Relaxed surfaces of Nb2Ni3Si (P63/mmc)

Miller indices refer to the conventional cell with roughly a = 4.9 Å, c = 7.7 Å. A slab's termination, or an adsorbate's site, needn't be the most stable one. Unless it was free, the lattice is the bulk crystal's, which may come from another functional.

A (10-12) slab (12 Nb, 18 Ni and 6 Si atoms), relaxed in RPBE:
36
Lattice="4.8989 0 0 0 11.4845 0 0 0 23.0991" pbc="T T F"
Ni 1.228 0.371 7.83
Ni 3.671 0.371 7.83
Nb 0 2.785 7.752
Ni 0 5.609 8.325
Nb 2.449 9.305 8.331
Si 0 7.848 8.629
Si 2.449 2.105 8.773
Ni 0 10.172 9.076
Nb 2.449 6.409 9.271
Ni 1.213 3.962 9.616
Ni 3.685 3.962 9.616
Nb 0 1.322 9.976
Nb 2.449 11.161 10.279
Ni 1.234 8.583 10.572
Ni 3.665 8.583 10.572
Nb 0 6.071 10.979
Ni 2.449 2.353 11.137
Si 2.449 4.689 11.55
Si 0 10.431 11.55
Ni 2.449 7.024 11.962
Nb 0 3.306 12.12
Ni 1.234 0.794 12.527
Ni 3.665 0.794 12.527
Nb 2.449 9.7 12.82
Nb 0 8.056 13.123
Ni 1.213 5.415 13.483
Ni 3.685 5.415 13.483
Nb 2.449 2.968 13.828
Ni 0 10.69 14.023
Si 2.449 7.272 14.326
Si 0 1.529 14.47
Nb 2.449 0.072 14.769
Ni 0 3.768 14.774
Nb 0 6.592 15.347
Ni 1.228 9.006 15.269
Ni 3.671 9.006 15.269

A (10-12) slab with O added as an adsorbate (24 Nb, 36 Ni, 1 O and 12 Si atoms), relaxed in RPBE with the first 38 atoms held:
73
Lattice="9.7978 0 0 0 11.4845 0 0 0 23.0991" pbc="T T F"
Nb 0 2.783 6.501
Nb 4.899 2.783 6.501
Ni 1.227 0.371 6.582
Ni 3.672 0.371 6.582
Ni 6.126 0.371 6.582
Ni 8.571 0.371 6.582
Ni 0 5.606 7.075
Ni 4.899 5.606 7.075
Nb 2.449 9.306 7.081
Nb 7.348 9.306 7.081
Si 0 7.845 7.379
Si 4.899 7.845 7.379
Si 2.449 2.105 7.523
Si 7.348 2.105 7.523
Ni 0 10.17 7.824
Ni 4.899 10.17 7.824
Nb 2.449 6.41 8.022
Nb 7.348 6.41 8.022
Ni 1.213 3.96 8.367
Ni 3.686 3.96 8.367
Ni 6.112 3.96 8.367
Ni 8.585 3.96 8.367
Nb 0 1.321 8.726
Nb 4.899 1.321 8.726
Nb 2.449 11.162 9.03
Nb 7.348 11.162 9.03
Ni 1.234 8.583 9.322
Ni 3.665 8.583 9.322
Ni 6.133 8.583 9.322
Ni 8.563 8.583 9.322
Nb 0 6.073 9.728
Nb 4.899 6.073 9.728
Ni 2.449 2.353 9.887
Ni 7.348 2.353 9.887
Si 2.449 4.689 10.3
Si 7.348 4.689 10.3
Si 0 10.431 10.3
Si 4.899 10.431 10.3
Ni 2.449 7.018 10.703
Ni 7.348 7.03 10.719
Nb 4.901 3.31 10.868
Nb 9.795 3.31 10.868
Ni 1.237 0.793 11.265
Ni 3.662 0.793 11.265
Ni 6.132 0.8 11.281
Ni 8.565 0.8 11.281
Nb 2.449 9.695 11.548
Nb 7.348 9.704 11.58
Nb 0.017 8.055 11.877
Nb 4.882 8.055 11.877
Ni 1.215 5.416 12.244
Ni 3.684 5.416 12.244
Ni 6.112 5.423 12.23
Ni 8.585 5.423 12.23
Nb 2.449 2.989 12.555
Nb 7.348 2.977 12.583
Ni 0.005 10.673 12.741
Ni 4.894 10.673 12.741
Si 2.449 7.294 13.05
Si 7.348 7.266 13.086
Si 0.049 1.518 13.209
Si 4.85 1.518 13.209
Nb 7.348 0.087 13.504
Ni 4.918 3.759 13.516
Ni 9.779 3.759 13.516
Nb 2.449 0.034 13.688
Ni 6.143 9.015 14.006
Ni 8.554 9.015 14.006
Nb 0.004 6.625 14.098
Nb 4.895 6.625 14.098
Ni 1.229 8.968 14.128
Ni 3.67 8.968 14.128
O 2.449 10.258 15.091

A (10-12) slab with O added as an adsorbate (24 Nb, 36 Ni, 1 O and 12 Si atoms), relaxed in RPBE with the first 38 atoms held:
73
Lattice="9.7978 0 0 0 11.4845 0 0 0 23.0991" pbc="T T F"
Nb 0 2.783 6.501
Nb 4.899 2.783 6.501
Ni 1.227 0.371 6.582
Ni 3.672 0.371 6.582
Ni 6.126 0.371 6.582
Ni 8.571 0.371 6.582
Ni 0 5.606 7.075
Ni 4.899 5.606 7.075
Nb 2.449 9.306 7.081
Nb 7.348 9.306 7.081
Si 0 7.845 7.379
Si 4.899 7.845 7.379
Si 2.449 2.105 7.523
Si 7.348 2.105 7.523
Ni 0 10.17 7.824
Ni 4.899 10.17 7.824
Nb 2.449 6.41 8.022
Nb 7.348 6.41 8.022
Ni 1.213 3.96 8.367
Ni 3.686 3.96 8.367
Ni 6.112 3.96 8.367
Ni 8.585 3.96 8.367
Nb 0 1.321 8.726
Nb 4.899 1.321 8.726
Nb 2.449 11.162 9.03
Nb 7.348 11.162 9.03
Ni 1.234 8.583 9.322
Ni 3.665 8.583 9.322
Ni 6.133 8.583 9.322
Ni 8.563 8.583 9.322
Nb 0 6.073 9.728
Nb 4.899 6.073 9.728
Ni 2.449 2.353 9.887
Ni 7.348 2.353 9.887
Si 2.449 4.689 10.3
Si 7.348 4.689 10.3
Si 0 10.431 10.3
Si 4.899 10.431 10.3
Ni 2.438 7.025 10.723
Ni 7.36 7.025 10.723
Nb 0 3.322 10.879
Nb 4.899 3.298 10.872
Ni 1.232 0.79 11.274
Ni 3.661 0.79 11.273
Ni 6.136 0.79 11.273
Ni 8.566 0.79 11.274
Nb 2.442 9.698 11.567
Nb 7.356 9.698 11.567
Nb 0 8.113 11.826
Nb 4.899 8.047 11.875
Ni 1.217 5.431 12.244
Ni 3.687 5.408 12.227
Ni 6.11 5.408 12.227
Ni 8.581 5.431 12.244
Nb 2.456 2.956 12.585
Nb 7.342 2.956 12.585
Ni 0 10.682 12.795
Ni 4.899 10.694 12.769
Si 2.455 7.245 13.092
Si 7.343 7.245 13.092
Si 0 1.521 13.213
Si 4.899 1.535 13.212
Nb 2.458 0.073 13.511
Nb 7.34 0.073 13.511
Ni 0 3.756 13.495
Ni 4.899 3.772 13.525
Ni 1.199 8.941 13.995
Ni 8.599 8.941 13.995
Ni 3.67 9.003 13.998
Ni 6.128 9.003 13.998
Nb 4.899 6.571 14.104
Nb 0 6.457 14.362
O 0 5.837 15.981
